Relaxed structures: R-3c RhF3(01-12) on P63mc GaN(10-10)

2 cells of RhF3(01-12) on 3 of GaN(10-10), with [01-1-1] along [0001]; the film is strained by −1.3% and −2.4% in the plane and +1.1% along its normal. The learned potential PET-MAD placed the film on the substrate, for up to three pairs of terminations. DFT then relaxed up to 6 Å on each side of the interface, with the rest of the substrate held and the rest of the film rigid, and the same atoms of each slab alone.

The interface (84 F, 42 Ga, 42 N and 28 Rh atoms), relaxed in r2SCAN+rVV10:
196
Lattice="0 5.1828 0 -9.5471 0 0 0 0 57.6" pbc="T T F"
N -6.364 3.224 7.059
N -3.182 3.224 7.059
N 0.001 3.224 7.059
Ga -6.366 5.015 7.322
Ga -3.183 5.015 7.322
Ga -0.001 5.015 7.322
N -7.957 0.658 7.937
N -4.774 0.658 7.937
N -1.592 0.658 7.937
Ga -7.954 2.605 7.863
Ga -4.772 2.605 7.863
Ga -1.59 2.605 7.863
N -7.955 3.223 9.783
N -4.773 3.223 9.783
N -1.59 3.223 9.783
Ga -7.957 5.163 9.837
Ga -4.774 5.163 9.837
Ga -1.592 5.163 9.837
N -6.367 0.646 10.701
N -3.184 0.646 10.701
N -0.002 0.646 10.701
Ga -9.546 2.606 10.691
Ga -6.364 2.606 10.691
Ga -3.181 2.606 10.691
Ga -6.365 0 12.54
Ga -3.182 0 12.54
Ga 0 0 12.54
N -6.365 3.23 12.54
N -3.182 3.23 12.54
N 0 3.23 12.54
N -7.956 0.639 13.458
N -4.774 0.639 13.458
N -1.591 0.639 13.458
Ga -7.956 2.591 13.458
Ga -4.774 2.591 13.458
Ga -1.591 2.591 13.458
Ga -7.956 0 15.296
Ga -4.774 0 15.296
Ga -1.591 0 15.296
N -7.956 3.23 15.296
N -4.774 3.23 15.296
N -1.591 3.23 15.296
N -6.365 0.639 16.214
N -3.182 0.639 16.214
N 0 0.639 16.214
Ga -6.365 2.591 16.214
Ga -3.182 2.591 16.214
Ga 0 2.591 16.214
Ga -6.365 0 18.052
Ga -3.182 0 18.052
Ga 0 0 18.052
N -6.365 3.23 18.052
N -3.182 3.23 18.052
N 0 3.23 18.052
N -7.956 0.639 18.97
N -4.774 0.639 18.97
N -1.591 0.639 18.97
Ga -7.956 2.591 18.97
Ga -4.774 2.591 18.97
Ga -1.591 2.591 18.97
Ga -7.926 0.018 20.847
Ga -4.809 0.008 20.831
Ga -1.577 0.018 20.826
N -7.935 3.243 20.808
N -4.816 3.244 20.768
N -1.581 3.245 20.783
Ga -3.207 2.579 21.587
N -3.213 0.645 21.679
N -9.508 0.651 21.731
Ga -9.538 2.596 21.676
Ga -6.359 2.599 21.724
N -6.357 0.643 21.894
N -3.249 3.261 23.36
N -9.545 3.276 23.52
N -6.344 3.244 23.59
Ga -3.156 5.181 23.562
Ga -0.001 0.029 23.651
Ga -6.37 0.006 23.881
Ga -1.635 2.506 24.142
N -1.606 0.695 24.275
Ga -7.99 2.506 24.295
Ga -4.723 2.505 24.272
N -4.625 0.648 24.679
N -8.038 0.68 24.733
F -2.636 3.224 25.643
F -7.785 3.473 25.857
F -5.101 2.577 26.406
F -0.273 2.393 26.517
F -0.928 4.98 26.623
F -6.058 5.154 26.675
Rh -4.315 0.79 26.928
Rh -8.855 0.772 27.129
Rh -1.801 3.369 27.341
Rh -6.629 3.442 27.408
F -2.637 1.618 27.651
F -3.5 4.323 27.721
F -7.31 1.712 27.946
F -8.158 4.366 28.093
F -4.82 1.008 28.947
F -0.109 1.017 28.974
F -0.858 3.548 29.061
F -5.587 3.555 29.062
F -2.427 0.304 30.142
F -3.276 2.896 30.133
F -7.173 0.332 30.207
F -8.073 2.914 30.195
Rh -8.835 1.208 30.794
Rh -4.057 1.206 30.773
Rh -6.433 3.801 30.828
Rh -1.668 3.8 30.819
F -5.68 2.108 31.443
F -0.906 2.108 31.443
F -4.824 4.698 31.449
F -0.05 4.698 31.449
F -8.037 1.427 32.602
F -3.263 1.427 32.602
F -7.239 4.02 32.602
F -2.465 4.02 32.602
F -5.676 0.744 33.755
F -0.902 0.744 33.755
F -4.825 3.339 33.76
F -0.051 3.339 33.76
Rh -8.831 1.648 34.404
Rh -4.057 1.648 34.404
Rh -6.446 4.238 34.405
Rh -1.672 4.238 34.405
F -8.066 5.139 35.047
F -3.293 5.139 35.047
F -7.21 2.546 35.052
F -2.437 2.546 35.052
F -4.852 1.868 36.206
F -0.079 1.868 36.206
F -5.65 4.458 36.206
F -0.877 4.458 36.206
F -7.212 1.187 37.364
F -2.438 1.187 37.364
F -8.063 3.775 37.359
F -3.289 3.775 37.359
Rh -8.833 2.086 38.008
Rh -4.059 2.086 38.008
Rh -6.444 4.679 38.007
Rh -1.67 4.679 38.007
F -4.824 0.394 38.656
F -0.05 0.394 38.656
F -5.68 2.987 38.65
F -0.906 2.987 38.65
F -8.037 2.306 39.809
F -3.263 2.306 39.809
F -7.239 4.899 39.809
F -2.465 4.899 39.809
F -5.676 1.623 40.962
F -0.902 1.623 40.962
F -4.825 4.218 40.967
F -0.051 4.218 40.967
Rh -8.831 2.527 41.611
Rh -4.057 2.527 41.611
Rh -6.446 5.117 41.612
Rh -1.672 5.117 41.612
F -8.066 0.835 42.254
F -3.293 0.835 42.254
F -7.21 3.425 42.259
F -2.437 3.425 42.259
F -5.65 0.154 43.413
F -0.877 0.154 43.413
F -4.852 2.747 43.413
F -0.079 2.747 43.413
F -7.212 2.066 44.571
F -2.438 2.066 44.571
F -8.063 4.654 44.566
F -3.289 4.654 44.566
Rh -6.452 0.376 45.211
Rh -1.678 0.376 45.211
Rh -8.834 2.967 45.22
Rh -4.06 2.967 45.22
F -5.691 3.865 45.849
F -0.917 3.865 45.849
F -4.824 1.27 45.851
F -0.051 1.27 45.851
F -7.243 0.59 46.999
F -2.47 0.59 46.999
F -8.011 3.188 47.011
F -3.237 3.188 47.011
F -5.619 2.515 48.171
F -0.845 2.515 48.171
F -9.527 5.105 48.171
F -4.753 5.105 48.171
Rh -6.365 0.824 48.82
Rh -1.592 0.824 48.82
Rh -8.749 3.406 48.825
Rh -3.976 3.406 48.825
F -7.959 1.738 49.497
F -3.186 1.738 49.497
F -7.142 4.327 49.527
F -2.368 4.327 49.527
F -5.598 1.094 50.511
F -0.824 1.094 50.511

The strained slab of R-3c RhF3(01-12) alone (84 F and 28 Rh atoms), relaxed in r2SCAN+rVV10:
112
Lattice="0 5.1828 0 -9.5471 0 0 0 0 38.4" pbc="T T F"
F -7.333 3.085 6.717
F -2.56 3.085 6.717
F -4.942 2.436 7.725
F -0.169 2.436 7.725
F -5.748 5.04 7.714
F -0.974 5.04 7.715
Rh -8.926 0.781 8.417
Rh -4.152 0.781 8.417
Rh -6.535 3.363 8.399
Rh -1.762 3.363 8.399
F -7.284 1.669 9.051
F -2.511 1.669 9.051
F -8.144 4.275 9.064
F -3.371 4.274 9.064
F -4.907 0.995 10.199
F -0.134 0.995 10.199
F -5.646 3.592 10.215
F -0.872 3.592 10.215
F -7.204 0.324 11.362
F -2.43 0.324 11.361
F -8.078 2.912 11.36
F -3.304 2.912 11.36
Rh -8.836 1.214 11.991
Rh -4.063 1.214 11.991
Rh -6.445 3.807 11.994
Rh -1.672 3.807 11.994
F -5.686 2.115 12.634
F -0.913 2.115 12.634
F -4.83 4.705 12.64
F -0.057 4.705 12.64
F -8.044 1.434 13.793
F -3.27 1.434 13.793
F -7.246 4.027 13.793
F -2.472 4.027 13.793
F -5.683 0.751 14.947
F -0.909 0.751 14.947
F -4.832 3.346 14.951
F -0.058 3.346 14.951
Rh -8.837 1.655 15.595
Rh -4.064 1.655 15.595
Rh -6.453 4.245 15.596
Rh -1.679 4.245 15.596
F -7.217 2.553 16.244
F -2.444 2.553 16.244
F -8.073 5.146 16.238
F -3.3 5.146 16.238
F -4.859 1.875 17.397
F -0.085 1.875 17.397
F -5.657 4.465 17.397
F -0.883 4.465 17.397
F -7.218 1.194 18.555
F -2.445 1.194 18.555
F -8.069 3.782 18.55
F -3.296 3.782 18.55
Rh -8.839 2.093 19.2
Rh -4.066 2.093 19.2
Rh -6.451 4.686 19.198
Rh -1.677 4.686 19.198
F -4.83 0.401 19.847
F -0.057 0.401 19.847
F -5.686 2.994 19.841
F -0.913 2.994 19.841
F -8.044 2.313 21
F -3.27 2.313 21
F -7.246 4.906 21.001
F -2.472 4.906 21.001
F -5.683 1.63 22.154
F -0.909 1.63 22.154
F -4.832 4.225 22.159
F -0.058 4.225 22.159
Rh -8.837 2.534 22.802
Rh -4.064 2.534 22.802
Rh -6.453 5.124 22.803
Rh -1.679 5.124 22.803
F -8.073 0.842 23.445
F -3.3 0.842 23.445
F -7.217 3.432 23.451
F -2.444 3.432 23.451
F -5.657 0.161 24.604
F -0.883 0.161 24.604
F -4.859 2.754 24.604
F -0.085 2.754 24.604
F -7.218 2.074 25.762
F -2.445 2.074 25.762
F -8.069 4.661 25.757
F -3.296 4.661 25.757
Rh -6.458 0.383 26.402
Rh -1.685 0.383 26.402
Rh -8.84 2.974 26.411
Rh -4.067 2.974 26.411
F -4.831 1.278 27.042
F -0.057 1.278 27.042
F -5.698 3.873 27.04
F -0.924 3.873 27.04
F -7.25 0.597 28.191
F -2.476 0.597 28.191
F -8.017 3.195 28.202
F -3.244 3.195 28.202
F -5.625 2.522 29.363
F -0.852 2.522 29.363
F -9.533 5.112 29.362
F -4.76 5.112 29.362
Rh -6.372 0.831 30.011
Rh -1.598 0.831 30.011
Rh -8.756 3.413 30.017
Rh -3.982 3.413 30.017
F -7.966 1.745 30.688
F -3.192 1.745 30.688
F -7.148 4.334 30.718
F -2.375 4.334 30.718
F -5.604 1.101 31.703
F -0.831 1.101 31.703
